Relaxed structures: Fd-3m MgCu2(111) on P-6m2 TaN(11-20)

2 cells of MgCu2(111) on 3 of TaN(11-20), with [10-1] along [1-100]; the film is strained by +3.4% and +1.7% in the plane and −1.6% along its normal. The learned potential PET-MAD placed the film on the substrate, for up to three pairs of terminations. DFT then relaxed up to 6 Å on each side of the interface, with the rest of the substrate held and the rest of the film rigid, and the same atoms of each slab alone.

The interface (24 Cu, 12 Mg, 24 N and 24 Ta atoms), relaxed in r2SCAN+rVV10:
84
Lattice="0 5.0758 0 -8.6423 0 0 0 0 35.84" pbc="T T F"
N -7.197 0.935 6.719
N -4.316 0.935 6.719
N -1.435 0.935 6.719
Ta -8.638 2.41 6.675
Ta -5.757 2.41 6.675
Ta -2.876 2.41 6.675
Ta -8.637 0.008 8
Ta -5.756 0.008 8
Ta -2.876 0.008 8
N -7.2 3.382 8.023
N -4.32 3.382 8.023
N -1.439 3.382 8.023
N -7.203 0.844 9.533
N -4.322 0.844 9.533
N -1.441 0.844 9.533
Ta -8.64 2.537 9.516
Ta -5.759 2.537 9.516
Ta -2.878 2.537 9.516
Ta -8.641 0 10.968
Ta -5.76 0 10.968
Ta -2.879 0 10.968
N -7.203 3.395 10.973
N -4.322 3.395 10.973
N -1.441 3.395 10.973
N -7.196 0.849 12.438
N -4.32 0.848 12.438
N -1.436 0.849 12.432
Ta -8.638 2.54 12.443
Ta -5.758 2.539 12.447
Ta -2.878 2.538 12.442
Ta -8.633 0.004 13.901
Ta -5.755 0.004 13.918
Ta -2.876 0 13.894
N -7.192 3.378 13.894
N -4.321 3.374 13.895
N -1.435 3.377 13.886
N -4.325 0.848 15.397
N -7.179 0.853 15.394
N -1.428 0.858 15.372
Ta -8.637 2.53 15.384
Ta -5.751 2.548 15.404
Ta -2.87 2.54 15.389
N -7.202 3.493 16.649
N -4.293 3.466 16.65
N -1.431 3.478 16.674
Ta -8.641 4.993 16.807
Ta -2.849 4.993 16.773
Ta -5.745 5.007 16.895
Mg -7.872 2.406 18.254
Mg -3.946 2.565 18.516
Cu -3.93 0.117 18.985
Cu -1.618 1.138 19.083
Cu -1.614 3.745 19.218
Cu -8.113 5.015 19.397
Cu -6.007 1.161 19.516
Cu -5.974 3.72 19.674
Mg -8.272 2.41 21
Cu -2.468 2.284 21.181
Mg -3.952 4.744 21.299
Cu -6.849 4.959 21.502
Mg -1.036 4.918 21.807
Mg -5.381 2.245 21.939
Cu -7.557 1.082 23.445
Cu -3.177 1.058 23.377
Cu -1.062 2.339 23.35
Cu -3.2 3.539 23.416
Cu -7.554 3.607 23.413
Cu -5.396 4.843 23.477
Mg -5.377 2.325 24.899
Mg -1.056 4.863 24.899
Cu -8.251 2.328 25.395
Cu -3.93 4.866 25.395
Mg -2.486 2.325 25.812
Mg -6.808 4.863 25.812
Cu -4.643 1.058 27.345
Cu -0.323 1.062 27.345
Cu -4.644 3.599 27.345
Cu -0.322 3.595 27.345
Cu -6.808 2.328 27.35
Cu -2.487 4.866 27.35
Mg -2.474 2.327 28.746
Mg -6.795 4.865 28.746
Cu -5.352 2.329 29.234
Cu -1.031 4.867 29.234

The strained slab of Fd-3m MgCu2(111) alone (24 Cu and 12 Mg atoms), relaxed in r2SCAN+rVV10:
36
Lattice="0 5.0758 0 -8.6423 0 0 0 0 25.6" pbc="T T F"
Mg -8.265 2.32 7.296
Mg -3.944 4.858 7.296
Cu -1.774 1.026 8.541
Cu -6.095 1.078 8.541
Cu -3.96 2.321 8.534
Cu -6.095 3.563 8.541
Cu -1.774 3.616 8.541
Cu -8.281 4.859 8.534
Mg -8.256 2.32 10.102
Mg -3.935 4.857 10.102
Cu -2.484 2.32 10.494
Cu -6.805 4.858 10.494
Mg -5.356 2.32 10.996
Mg -1.035 4.857 10.996
Cu -7.516 1.048 12.481
Cu -3.195 1.054 12.481
Cu -1.033 2.32 12.486
Cu -7.516 3.592 12.481
Cu -3.195 3.586 12.481
Cu -5.354 4.858 12.486
Mg -5.359 2.318 13.967
Mg -1.038 4.856 13.967
Cu -8.234 2.321 14.463
Cu -3.912 4.859 14.463
Mg -2.469 2.318 14.88
Mg -6.79 4.856 14.88
Cu -4.626 1.051 16.413
Cu -0.305 1.055 16.413
Cu -6.79 2.321 16.418
Cu -4.626 3.593 16.413
Cu -0.304 3.589 16.413
Cu -2.469 4.859 16.418
Mg -2.456 2.32 17.814
Mg -6.777 4.858 17.814
Cu -5.335 2.322 18.302
Cu -1.014 4.86 18.302

The interface (24 Cu, 12 Mg, 24 N and 24 Ta atoms), relaxed in r2SCAN+rVV10:
84
Lattice="0 5.0758 0 -8.6423 0 0 0 0 35.84" pbc="T T F"
Ta -8.638 2.41 6.816
Ta -5.757 2.41 6.816
Ta -2.876 2.41 6.816
N -7.197 0.935 6.86
N -4.316 0.935 6.86
N -1.435 0.935 6.86
Ta -8.637 0.008 8.141
Ta -5.756 0.008 8.141
Ta -2.876 0.008 8.141
N -7.2 3.382 8.164
N -4.32 3.382 8.164
N -1.439 3.382 8.164
N -7.203 0.844 9.674
N -4.322 0.844 9.674
N -1.441 0.844 9.674
Ta -8.64 2.537 9.657
Ta -5.759 2.537 9.657
Ta -2.878 2.537 9.657
Ta -8.641 0 11.109
Ta -5.76 0 11.109
Ta -2.879 0 11.109
N -7.203 3.395 11.114
N -4.322 3.395 11.114
N -1.441 3.395 11.114
N -7.201 0.856 12.575
N -4.317 0.855 12.58
N -1.443 0.854 12.579
Ta -5.759 2.545 12.584
Ta -2.88 2.543 12.591
Ta -0.001 2.544 12.583
Ta -5.758 0.015 14.034
Ta -0.001 0.013 14.031
N -7.201 3.389 14.032
N -4.314 3.384 14.045
N -1.446 3.383 14.043
Ta -2.88 0.013 14.057
N -7.199 0.889 15.522
N -4.301 0.875 15.534
N -1.462 0.871 15.531
Ta -8.639 2.563 15.531
Ta -5.763 2.566 15.536
Ta -2.881 2.545 15.553
N -7.202 3.526 16.81
N -4.338 3.482 16.822
N -1.421 3.474 16.811
Ta -5.75 5.022 16.89
Ta -0.011 5.012 16.882
Ta -2.877 4.994 17.012
Cu -4.877 2.973 18.71
Cu -0.919 2.967 18.693
Cu -2.895 1.61 19.024
Cu -7.228 4.25 18.979
Cu -0.809 0.411 19.171
Cu -4.947 0.465 19.17
Mg -7.202 1.699 20.041
Mg -2.871 4.218 20.367
Cu -1.389 1.885 20.909
Cu -5.729 4.082 20.861
Mg -4.316 1.745 21.401
Mg -8.555 4.223 21.357
Cu -6.432 0.434 22.794
Cu -2.106 0.489 22.809
Cu -8.571 1.717 22.827
Cu -4.269 4.279 22.827
Cu -6.436 2.968 22.864
Cu -2.104 3.034 22.884
Mg -4.269 1.739 24.346
Mg -8.591 4.277 24.346
Cu -7.141 1.737 24.811
Cu -2.82 4.275 24.811
Mg -1.377 1.739 25.26
Mg -5.698 4.277 25.26
Cu -7.862 0.469 26.771
Cu -3.54 0.469 26.771
Cu -5.694 1.736 26.772
Cu -7.861 3.007 26.771
Cu -3.541 3.007 26.771
Cu -1.373 4.274 26.772
Mg -1.38 1.737 28.242
Mg -5.702 4.275 28.242
Cu -4.246 1.739 28.73
Cu -8.567 4.277 28.73
Mg -7.127 1.738 29.094
Mg -2.806 4.276 29.094

The strained slab of Fd-3m MgCu2(111) alone (24 Cu and 12 Mg atoms), relaxed in r2SCAN+rVV10:
36
Lattice="0 5.0758 0 -8.6423 0 0 0 0 24" pbc="T T F"
Cu -5.028 0.541 6.958
Cu -0.707 0.488 6.958
Cu -2.904 1.783 6.965
Cu -5.028 3.026 6.958
Cu -0.707 3.08 6.958
Cu -7.225 4.322 6.965
Mg -7.195 1.784 8.166
Mg -2.874 4.321 8.166
Cu -1.429 1.784 8.821
Cu -5.75 4.321 8.821
Mg -4.299 1.783 9.304
Mg -8.62 4.322 9.303
Cu -6.447 0.516 10.769
Cu -2.126 0.514 10.77
Cu -8.599 1.784 10.754
Cu -6.447 3.051 10.77
Cu -2.126 3.054 10.769
Cu -4.278 4.322 10.754
Mg -4.277 1.784 12.273
Mg -8.599 4.322 12.273
Cu -7.149 1.782 12.738
Cu -2.828 4.32 12.738
Mg -1.385 1.784 13.187
Mg -5.706 4.322 13.187
Cu -7.87 0.514 14.698
Cu -3.548 0.514 14.698
Cu -5.702 1.781 14.699
Cu -7.869 3.052 14.698
Cu -3.549 3.052 14.698
Cu -1.381 4.319 14.699
Mg -1.388 1.782 16.169
Mg -5.71 4.32 16.169
Cu -4.254 1.784 16.657
Cu -8.575 4.322 16.657
Mg -7.135 1.783 17.02
Mg -2.814 4.321 17.02

The interface (24 Cu, 12 Mg, 24 N and 24 Ta atoms), relaxed in r2SCAN+rVV10:
84
Lattice="0 5.0758 0 -8.6423 0 0 0 0 35.84" pbc="T T F"
Ta -8.638 2.41 6.938
Ta -5.757 2.41 6.938
Ta -2.876 2.41 6.938
N -7.197 0.935 6.982
N -4.316 0.935 6.982
N -1.435 0.935 6.982
Ta -8.637 0.008 8.263
Ta -5.756 0.008 8.263
Ta -2.876 0.008 8.263
N -7.2 3.382 8.287
N -4.32 3.382 8.287
N -1.439 3.382 8.287
N -7.203 0.844 9.796
N -4.322 0.844 9.796
N -1.441 0.844 9.796
Ta -8.64 2.537 9.779
Ta -5.759 2.537 9.779
Ta -2.878 2.537 9.779
Ta -8.641 0 11.231
Ta -5.76 0 11.231
Ta -2.879 0 11.231
N -7.203 3.395 11.236
N -4.322 3.395 11.236
N -1.441 3.395 11.236
N -7.206 0.853 12.698
N -4.322 0.85 12.695
N -1.441 0.851 12.701
Ta -5.764 2.542 12.706
Ta -2.882 2.54 12.712
Ta -0.003 2.541 12.71
Ta -5.765 0.006 14.15
Ta -2.885 0.001 14.163
Ta -0.003 0.01 14.166
N -7.207 3.381 14.159
N -4.327 3.376 14.159
N -1.443 3.376 14.168
N -7.207 0.874 15.634
N -4.333 0.852 15.612
N -1.439 0.862 15.653
Ta -2.884 2.524 15.677
Ta -5.772 2.551 15.66
Ta -0.005 2.559 15.668
N -7.213 3.502 16.929
N -4.346 3.446 16.969
N -1.428 3.476 16.991
Ta -5.765 5.016 17.03
Ta -2.892 4.971 17.032
Ta -0.002 5.031 17.055
Mg -4.032 2.013 18.581
Mg -7.389 3.248 18.999
Cu -1.631 3.712 19.055
Cu -6.681 0.816 19.251
Mg -0.756 1.113 19.691
Mg -4.524 4.422 19.785
Cu -2.731 2.536 21.061
Cu -4.889 1.372 21.222
Cu -0.475 3.642 21.194
Cu -7.069 2.281 21.327
Cu -2.544 5.024 21.254
Cu -6.931 4.861 21.352
Mg -0.5 1.135 22.705
Mg -4.815 3.725 22.723
Cu -3.378 1.216 23.142
Cu -7.736 3.653 23.235
Mg -1.929 3.685 23.633
Mg -6.253 1.158 23.694
Cu -1.933 1.162 25.177
Cu -8.408 2.437 25.177
Cu -4.086 2.426 25.177
Cu -6.254 3.7 25.177
Cu -8.407 4.964 25.177
Cu -4.087 4.975 25.177
Mg -6.246 1.159 26.626
Mg -1.925 3.697 26.626
Cu -0.482 1.162 27.111
Cu -4.803 3.7 27.111
Mg -3.355 1.159 27.73
Mg -7.676 3.697 27.73
Cu -7.648 1.156 28.98
Cu -5.529 2.399 28.974
Cu -1.207 2.459 28.977
Cu -3.327 3.694 28.98
Cu -1.208 4.937 28.974
Cu -5.528 4.997 28.977

The strained slab of Fd-3m MgCu2(111) alone (24 Cu and 12 Mg atoms), relaxed in r2SCAN+rVV10:
36
Lattice="0 5.0758 0 -8.6423 0 0 0 0 24" pbc="T T F"
Mg -3.466 1.157 6.904
Mg -7.787 3.695 6.904
Cu -6.348 1.159 7.31
Cu -2.027 3.697 7.31
Mg -0.562 1.157 7.792
Mg -4.883 3.695 7.792
Cu -4.891 1.157 9.28
Cu -7.046 2.43 9.275
Cu -2.725 2.424 9.275
Cu -0.57 3.695 9.28
Cu -7.046 4.962 9.275
Cu -2.725 4.968 9.275
Mg -0.554 1.157 10.785
Mg -4.876 3.695 10.785
Cu -3.436 1.158 11.247
Cu -7.757 3.696 11.247
Mg -6.309 1.158 11.714
Mg -1.988 3.696 11.714
Cu -1.981 1.158 13.22
Cu -8.456 2.433 13.22
Cu -4.134 2.422 13.22
Cu -6.302 3.696 13.22
Cu -8.455 4.96 13.22
Cu -4.135 4.97 13.22
Mg -6.294 1.155 14.669
Mg -1.973 3.693 14.669
Cu -0.53 1.158 15.153
Cu -4.851 3.696 15.153
Mg -3.403 1.155 15.773
Mg -7.724 3.693 15.773
Cu -7.696 1.152 17.022
Cu -5.577 2.395 17.017
Cu -1.255 2.455 17.019
Cu -3.375 3.69 17.022
Cu -1.256 4.933 17.017
Cu -5.576 4.992 17.019
